Relaxed structures from a DFT study of these cases:
- MoCl5 adsorbed on a full inhibitor layer of N,N-dimethylaniline (bound by PhNMe2 → C8H10N* + ½ H2; 2.0 per nm²) on bare Mo(110)
- the reaction MoCl5 → MoCl4* + Cl* at a full inhibitor layer of N,N-dimethylaniline (bound by PhNMe2 → C8H10N* + ½ H2; 2.0 per nm²) on bare Mo(110)
- MoCl5 adsorbed on a full inhibitor layer of N,N-dimethylaniline (bound by PhNMe2 → C8H10N* + ½ H2; 2.0 per nm²), less one molecule per cell, on bare Mo(110)
- the reaction MoCl5 → MoCl4* + Cl* at a full inhibitor layer of N,N-dimethylaniline (bound by PhNMe2 → C8H10N* + ½ H2; 2.0 per nm²), less one molecule per cell, on bare Mo(110)

They can include metastable forms and reference structures, such as a clean host or a free molecule. Learned potentials proposed many of the starting structures, and made any amorphous part.

A slab (C16Cl5H20Mo89N2, net moment 1.1 μB), relaxed in r2SCAN+rVV10 with the first 44 atoms held:
132
Lattice="12.9631 0 0 -6.1003 11.8623 0 0 0 25" pbc="T T F"
Mo 6.482 0 6
Mo 9.15 0.539 6
Mo 11.819 1.078 6
Mo 1.525 1.618 6
Mo 4.194 2.157 6
Mo 6.863 2.696 6
Mo 9.532 3.235 6
Mo -0.762 3.774 6
Mo 1.906 4.314 6
Mo 4.575 4.853 6
Mo 7.244 5.392 6
Mo -3.05 5.931 6
Mo -0.381 6.47 6
Mo 2.288 7.01 6
Mo 4.957 7.549 6
Mo 7.625 8.088 6
Mo -2.669 8.627 6
Mo 0 9.166 6
Mo 2.669 9.706 6
Mo 5.338 10.245 6
Mo -4.957 10.784 6
Mo -2.288 11.323 6
Mo 0 0 8.223
Mo 2.669 0.539 8.223
Mo 5.338 1.078 8.223
Mo 8.007 1.618 8.223
Mo 10.676 2.157 8.223
Mo 0.381 2.696 8.223
Mo 3.05 3.235 8.223
Mo 5.719 3.774 8.223
Mo 8.388 4.314 8.223
Mo -1.906 4.853 8.223
Mo 0.763 5.392 8.223
Mo 3.431 5.931 8.223
Mo 6.1 6.47 8.223
Mo 8.769 7.01 8.223
Mo -1.525 7.549 8.223
Mo 1.144 8.088 8.223
Mo 3.813 8.627 8.223
Mo 6.482 9.166 8.223
Mo -3.813 9.706 8.223
Mo -1.144 10.245 8.223
Mo 1.525 10.784 8.223
Mo 4.194 11.323 8.223
Mo 9.162 0.539 10.432
Mo 4.209 2.177 10.446
Mo 6.883 2.674 10.428
Mo -0.776 3.767 10.437
Mo 4.538 4.872 10.439
Mo 7.265 5.409 10.441
Mo -0.362 6.459 10.448
Mo 0 9.148 10.447
Mo -4.949 10.789 10.442
Mo 11.817 1.088 10.457
Mo 1.545 1.616 10.485
Mo 9.522 3.249 10.468
Mo 1.885 4.305 10.496
Mo -3.04 5.932 10.471
Mo 2.28 7.024 10.451
Mo 4.961 7.552 10.464
Mo 7.643 8.098 10.457
Mo -2.678 8.636 10.461
Mo 2.67 9.713 10.456
Mo 5.369 10.25 10.465
Mo -2.292 11.346 10.471
Mo 0.37 11.843 10.469
Mo 5.75 3.817 12.499
Mo 2.71 0.587 12.57
Mo 7.97 1.601 12.569
Mo 10.707 2.106 12.633
Mo -1.897 4.871 12.609
Mo 0.754 5.392 12.556
Mo 3.437 5.98 12.641
Mo 6.105 6.498 12.621
Mo -1.479 7.537 12.624
Mo 1.156 8.148 12.604
Mo 3.828 8.632 12.582
Mo 6.477 9.175 12.618
Mo 1.532 10.831 12.572
Mo 4.168 11.31 12.639
Mo 5.313 1.123 12.741
Mo 3.023 3.282 12.728
Mo 8.455 4.304 12.692
Mo 8.721 6.967 12.677
Mo -3.764 9.676 12.683
Mo -1.123 10.291 12.707
Mo -6.058 11.854 12.663
Mo 0.347 2.698 12.772
C 4.92 9.545 14.448
C 9.583 5.382 14.502
C -0.596 8.61 14.588
C 11.394 0.131 14.734
H -2.288 5.314 14.696
C -2.916 7.8 14.724
C 0.678 1.143 14.796
C 10.785 1.446 14.847
Cl 7.758 2.873 14.751
Cl 4.895 6.076 14.787
N 9.105 6.739 14.828
C -1.515 7.515 14.812
H 5.943 9.373 14.848
C -1.045 9.974 14.849
N 4.403 10.884 14.797
C 0.099 2.46 14.948
C 11.634 2.581 14.907
Mo 5.244 3.474 14.895
H 0.449 8.401 14.877
C -3.431 9.155 14.859
C -2.467 10.218 14.87
C 6.716 11.819 14.867
H 4.295 8.812 14.977
H 1.71 1.04 15.125
Cl 5.177 1.126 15.243
Cl 2.91 3.597 15.207
H 9.135 4.706 15.226
H 9.8 1.541 15.275
H -1.754 3.489 15.311
H -1.147 6.626 15.303
H -2.783 11.17 15.277
H -4.345 9.309 15.419
H -0.385 10.647 15.378
H 7.117 10.942 15.357
H 0.65 3.225 15.473
H 2.666 10.064 15.583
C 3.349 10.881 15.823
H 2.784 11.809 15.801
H 7.5 5.916 15.893
C 8.147 6.789 15.945
H 7.523 7.676 15.869
H 3.784 10.729 16.816
H 8.686 6.785 16.897
Cl 5.949 4.059 17.138

A slab (C16H20Mo88N2), relaxed in r2SCAN+rVV10 with the first 44 atoms held:
126
Lattice="12.9631 0 0 -6.1003 11.8623 0 0 0 25" pbc="T T F"
Mo 6.482 0 6
Mo 9.15 0.539 6
Mo 11.819 1.078 6
Mo 1.525 1.618 6
Mo 4.194 2.157 6
Mo 6.863 2.696 6
Mo 9.532 3.235 6
Mo -0.762 3.774 6
Mo 1.906 4.314 6
Mo 4.575 4.853 6
Mo 7.244 5.392 6
Mo -3.05 5.931 6
Mo -0.381 6.47 6
Mo 2.288 7.01 6
Mo 4.957 7.549 6
Mo 7.625 8.088 6
Mo -2.669 8.627 6
Mo 0 9.166 6
Mo 2.669 9.706 6
Mo 5.338 10.245 6
Mo -4.957 10.784 6
Mo -2.288 11.323 6
Mo 0 0 8.223
Mo 2.669 0.539 8.223
Mo 5.338 1.078 8.223
Mo 8.007 1.618 8.223
Mo 10.676 2.157 8.223
Mo 0.381 2.696 8.223
Mo 3.05 3.235 8.223
Mo 5.719 3.774 8.223
Mo 8.388 4.314 8.223
Mo -1.906 4.853 8.223
Mo 0.763 5.392 8.223
Mo 3.431 5.931 8.223
Mo 6.1 6.47 8.223
Mo 8.769 7.01 8.223
Mo -1.525 7.549 8.223
Mo 1.144 8.088 8.223
Mo 3.813 8.627 8.223
Mo 6.482 9.166 8.223
Mo -3.813 9.706 8.223
Mo -1.144 10.245 8.223
Mo 1.525 10.784 8.223
Mo 4.194 11.323 8.223
Mo 9.16 0.561 10.447
Mo 6.872 2.694 10.446
Mo -0.774 3.771 10.448
Mo 4.567 4.856 10.444
Mo -0.366 6.47 10.448
Mo -4.951 10.784 10.446
Mo 11.809 1.092 10.462
Mo 1.535 1.604 10.472
Mo 4.201 2.167 10.458
Mo 9.53 3.256 10.458
Mo 1.891 4.312 10.47
Mo 7.244 5.395 10.463
Mo -3.025 5.938 10.468
Mo 2.289 7.024 10.453
Mo 4.959 7.551 10.465
Mo 7.642 8.101 10.452
Mo -2.674 8.634 10.464
Mo 0.001 9.156 10.453
Mo 2.676 9.71 10.458
Mo 5.364 10.25 10.464
Mo -2.304 11.332 10.466
Mo 0.373 11.852 10.46
Mo 0.056 0.004 12.645
Mo 2.706 0.587 12.607
Mo 5.356 1.133 12.589
Mo 8.003 1.634 12.58
Mo 3.096 3.283 12.593
Mo 5.72 3.796 12.614
Mo 8.386 4.287 12.605
Mo -1.887 4.875 12.608
Mo 0.785 5.408 12.561
Mo 3.438 5.95 12.613
Mo 6.055 6.434 12.583
Mo 8.717 6.992 12.649
Mo -1.474 7.558 12.648
Mo 1.163 8.147 12.622
Mo 3.826 8.608 12.621
Mo 6.466 9.16 12.613
Mo 1.532 10.822 12.571
Mo 4.164 11.301 12.648
Mo 10.708 2.126 12.695
Mo 0.386 2.74 12.741
Mo -3.776 9.685 12.673
Mo -1.131 10.304 12.742
C 9.436 5.391 14.409
C 4.914 9.657 14.444
C 11.478 0.241 14.726
C 0.833 1.102 14.693
C -3.029 7.812 14.72
C -0.696 8.632 14.681
H -2.52 5.191 14.818
N 8.979 6.746 14.791
C -1.624 7.53 14.843
N 4.445 11.019 14.799
C 6.79 11.843 14.839
C 10.953 1.594 14.879
C 0.363 2.463 14.905
C -1.062 2.674 14.892
H 8.761 4.666 14.899
C -3.534 9.176 14.864
H 5.926 9.448 14.851
C -1.15 10.003 14.9
C -2.568 10.239 14.893
H 1.868 0.927 15
H 0.337 8.419 14.986
H 4.249 8.944 14.955
H -1.404 3.616 15.302
H -1.273 6.623 15.315
H 7.145 10.948 15.33
H -2.895 11.194 15.289
H 10.015 1.752 15.392
H 1.001 3.174 15.415
H -4.46 9.336 15.402
H -0.502 10.713 15.401
H 7.218 6.011 15.615
H 2.701 10.257 15.626
H 8.964 0.138 15.787
C 7.962 6.775 15.847
C 3.408 11.061 15.836
H 7.457 7.737 15.858
H 8.419 6.58 16.824
H 3.853 10.928 16.829

A slab (C16Cl5H20Mo89N2), relaxed in r2SCAN+rVV10 with the first 44 atoms held:
132
Lattice="12.9631 0 0 -6.1003 11.8623 0 0 0 25" pbc="T T F"
Mo 6.482 0 6
Mo 9.15 0.539 6
Mo 11.819 1.078 6
Mo 1.525 1.618 6
Mo 4.194 2.157 6
Mo 6.863 2.696 6
Mo 9.532 3.235 6
Mo -0.762 3.774 6
Mo 1.906 4.314 6
Mo 4.575 4.853 6
Mo 7.244 5.392 6
Mo -3.05 5.931 6
Mo -0.381 6.47 6
Mo 2.288 7.01 6
Mo 4.957 7.549 6
Mo 7.625 8.088 6
Mo -2.669 8.627 6
Mo 0 9.166 6
Mo 2.669 9.706 6
Mo 5.338 10.245 6
Mo -4.957 10.784 6
Mo -2.288 11.323 6
Mo 0 0 8.223
Mo 2.669 0.539 8.223
Mo 5.338 1.078 8.223
Mo 8.007 1.618 8.223
Mo 10.676 2.157 8.223
Mo 0.381 2.696 8.223
Mo 3.05 3.235 8.223
Mo 5.719 3.774 8.223
Mo 8.388 4.314 8.223
Mo -1.906 4.853 8.223
Mo 0.763 5.392 8.223
Mo 3.431 5.931 8.223
Mo 6.1 6.47 8.223
Mo 8.769 7.01 8.223
Mo -1.525 7.549 8.223
Mo 1.144 8.088 8.223
Mo 3.813 8.627 8.223
Mo 6.482 9.166 8.223
Mo -3.813 9.706 8.223
Mo -1.144 10.245 8.223
Mo 1.525 10.784 8.223
Mo 4.194 11.323 8.223
Mo 9.173 0.538 10.435
Mo 4.225 2.156 10.439
Mo 6.902 2.679 10.435
Mo -0.766 3.776 10.432
Mo 7.63 8.095 10.448
Mo -0.005 9.154 10.443
Mo -4.954 10.803 10.443
Mo 0.392 11.83 10.434
Mo 11.814 1.092 10.458
Mo 1.533 1.601 10.472
Mo 9.53 3.253 10.473
Mo 1.887 4.323 10.474
Mo 4.559 4.855 10.47
Mo 7.246 5.386 10.466
Mo -3.042 5.944 10.473
Mo -0.378 6.476 10.46
Mo 2.274 7.02 10.463
Mo 4.95 7.54 10.473
Mo -2.682 8.642 10.45
Mo 2.67 9.7 10.451
Mo 5.374 10.251 10.454
Mo -2.299 11.342 10.468
Mo 2.679 0.543 12.639
Mo 5.329 1.048 12.581
Mo 7.978 1.576 12.569
Mo 3.044 3.282 12.648
Mo 5.819 3.733 12.608
Mo -1.918 4.907 12.606
Mo 0.693 5.384 12.608
Mo 6.079 6.488 12.636
Mo 8.698 7.004 12.642
Mo 1.223 8.102 12.607
Mo 3.827 8.679 12.572
Mo 6.463 9.207 12.602
Mo -3.838 9.742 12.639
Mo 1.503 10.795 12.555
Mo 4.161 11.317 12.634
Mo 0.038 0.043 12.672
Mo 10.721 2.132 12.661
Mo 8.498 4.331 12.694
Mo 3.449 5.872 12.732
Mo -1.541 7.622 12.658
Mo -1.108 10.257 12.709
Mo 0.359 2.75 12.758
C 4.83 9.745 14.437
C 9.616 5.32 14.512
Cl 4.034 1.671 14.641
Cl 7.444 2.947 14.615
Mo 4.339 4.231 14.572
C 11.365 0.317 14.716
H -2.246 5.385 14.673
Cl 1.437 6.547 14.668
C -3.099 7.796 14.723
C 0.705 1.178 14.825
N 9.02 6.648 14.812
C -0.898 8.878 14.824
H 5.84 9.537 14.844
N 4.344 11.093 14.788
C 12.775 0.055 14.871
C 10.842 1.666 14.881
C -1.187 2.74 14.943
Cl 4.796 6.597 14.872
C -1.678 7.672 14.874
H 4.159 9.043 14.945
C -3.744 9.098 14.857
C -1.498 10.176 14.908
C -2.938 10.265 14.905
C 0.227 2.531 14.958
H 0.134 8.79 15.138
H 1.711 1.007 15.18
H 9.862 1.823 15.309
H -1.543 3.686 15.322
H 9.272 4.624 15.28
H 8.227 9.144 15.281
H -0.925 10.988 15.343
H -3.38 11.16 15.321
H 0.879 3.276 15.405
H -1.238 6.81 15.357
H 7.007 11.021 15.379
H 2.582 10.321 15.57
H 8.83 0.206 15.731
H 7.418 5.729 15.772
C 3.278 11.132 15.796
C 8.064 6.592 15.926
H 7.438 7.478 15.946
Cl 3.572 4.011 16.822
H 3.697 11.002 16.799
H 8.603 6.493 16.874
